Relaxed point defects in InP (P63mc)

Each is one defect in a periodic cell, named by the atoms that it adds and removes. Nearby atoms may have rearranged, and its site needn't be the most stable one. Unless it was free, the lattice is the bulk crystal's, which may come from another functional.

One interstitial C atom (CIn36P36, net moment 2 μB), relaxed in r2SCAN+rVV10 with the lattice free:
73
Lattice="6.2099 10.7531 -0.003 6.3185 -10.8158 -0.0243 0.0298 -0.0134 -13.6973" pbc="T T T"
In 8.405 -4.843 -13.707
In 4.166 2.356 -13.67
In 8.33 2.373 -13.693
In 6.266 6 -13.667
P 2.582 -1.64 -11.62
P 6.256 -8.411 -11.171
P 4.273 -4.915 -11.158
P 6.379 -1.219 -11.166
P 10.397 -1.199 -11.176
P 8.417 -4.854 -11.149
P 4.078 2.309 -11.108
P 8.279 2.403 -11.138
P 6.247 6.08 -11.104
C 1.494 -0.871 -10.571
In 6.347 -6.06 -10.285
In 8.406 -2.456 -10.29
In 6.211 1.174 -10.281
In 10.367 1.193 -10.301
In 4.196 4.751 -10.298
In 8.309 4.813 -10.286
In 4.473 -2.576 -10.241
In 1.93 1.21 -10.148
In 6.093 8.485 -10.128
P 6.284 -6 -7.729
P 4.156 -2.394 -7.729
P 8.339 -2.434 -7.733
P 6.23 1.189 -7.723
P 10.401 1.171 -7.736
P 4.136 4.784 -7.729
P 8.3 4.775 -7.727
P 2.049 1.261 -7.612
P 6.141 8.355 -7.598
In 4.189 -4.809 -6.884
In 8.38 -4.833 -6.862
In 2.048 -1.176 -6.89
In 6.263 -1.214 -6.884
In 8.323 2.373 -6.864
In 6.257 -8.384 -6.834
In 10.387 -1.215 -6.834
In 4.171 2.408 -6.825
In 6.212 5.939 -6.825
P 6.28 -8.412 -4.287
P 4.205 -4.847 -4.332
P 8.391 -4.839 -4.3
P 2.11 -1.215 -4.313
P 6.302 -1.21 -4.333
P 10.425 -1.222 -4.289
P 4.175 2.394 -4.274
P 8.324 2.371 -4.298
P 6.228 5.946 -4.275
In 4.229 -2.437 -3.542
In 2.071 1.205 -3.478
In 6.2 8.364 -3.487
In 6.297 -6.012 -3.437
In 8.357 -2.439 -3.437
In 6.246 1.176 -3.423
In 10.399 1.172 -3.422
In 4.147 4.78 -3.376
In 8.32 4.768 -3.419
P 4.27 -2.458 -1.004
P 6.29 -6.014 -0.881
P 8.361 -2.432 -0.881
P 2.051 1.24 -0.916
P 6.224 1.183 -0.861
P 10.382 1.183 -0.868
P 8.303 4.788 -0.858
P 6.172 8.377 -0.929
P 4.153 4.785 -0.817
In 2.147 -1.224 -0.376
In 6.279 -8.414 -0.026
In 4.206 -4.811 -0.021
In 6.277 -1.225 -0.03
In 10.437 -1.221 -0.033

One interstitial Co atom (CoIn36P36, net moment 1 μB), relaxed in r2SCAN+rVV10 with the lattice free:
73
Lattice="-6.2188 -10.8343 0.0397 -12.4375 0 0 0 0.0499 -13.6603" pbc="T T T"
In -10.367 -8.346 -13.612
In -12.42 -4.716 -13.634
In -8.314 -4.716 -13.634
In -4.148 -4.718 -13.628
In -10.367 -1.093 -13.567
In -6.237 -1.125 -13.648
In -2.06 -1.125 -13.648
Co -16.586 -9.057 -12.413
P -14.634 -8.409 -11.127
P -10.367 -8.422 -11.061
P -6.1 -8.409 -11.127
P -12.463 -4.845 -11.084
P -8.271 -4.845 -11.084
P -4.148 -4.742 -11.08
P -6.243 -1.174 -11.095
P -2.053 -1.174 -11.095
P -10.367 -1.323 -11.02
In -12.515 -9.59 -10.259
In -8.219 -9.59 -10.259
In -14.557 -6.03 -10.239
In -10.367 -6.013 -10.227
In -6.177 -6.03 -10.239
In -12.477 -2.463 -10.208
In -8.257 -2.463 -10.208
In -4.148 -2.337 -10.234
In -16.586 -9.815 -10
P -12.447 -9.598 -7.685
P -8.286 -9.598 -7.685
P -14.518 -5.986 -7.676
P -10.367 -5.988 -7.67
P -6.215 -5.986 -7.676
P -12.453 -2.388 -7.659
P -8.28 -2.388 -7.659
P -4.148 -2.359 -7.678
P -16.586 -9.617 -7.523
In -14.48 -8.369 -6.785
In -10.367 -8.394 -6.827
In -6.254 -8.369 -6.785
In -12.442 -4.787 -6.808
In -8.291 -4.787 -6.808
In -4.148 -4.764 -6.825
In -10.367 -1.22 -6.789
In -6.22 -1.153 -6.816
In -2.076 -1.153 -6.816
P -10.367 -8.391 -4.263
P -12.426 -4.765 -4.255
P -8.308 -4.765 -4.255
P -4.148 -4.751 -4.272
P -6.228 -1.159 -4.258
P -2.068 -1.159 -4.258
P -14.496 -8.367 -4.23
P -6.238 -8.367 -4.23
P -10.367 -1.171 -4.241
In -16.586 -9.579 -3.436
In -12.429 -9.592 -3.37
In -8.304 -9.592 -3.37
In -10.367 -5.994 -3.389
In -14.512 -5.949 -3.418
In -6.222 -5.949 -3.418
In -12.44 -2.369 -3.374
In -8.294 -2.369 -3.374
In -4.148 -2.356 -3.396
P -16.586 -9.637 -0.866
P -14.501 -5.911 -0.873
P -6.233 -5.911 -0.873
P -12.438 -9.601 -0.816
P -8.296 -9.601 -0.816
P -10.367 -6.002 -0.834
P -12.415 -2.368 -0.821
P -8.318 -2.368 -0.821
P -4.148 -2.362 -0.841
In -14.461 -8.286 -0.046
In -6.272 -8.286 -0.046
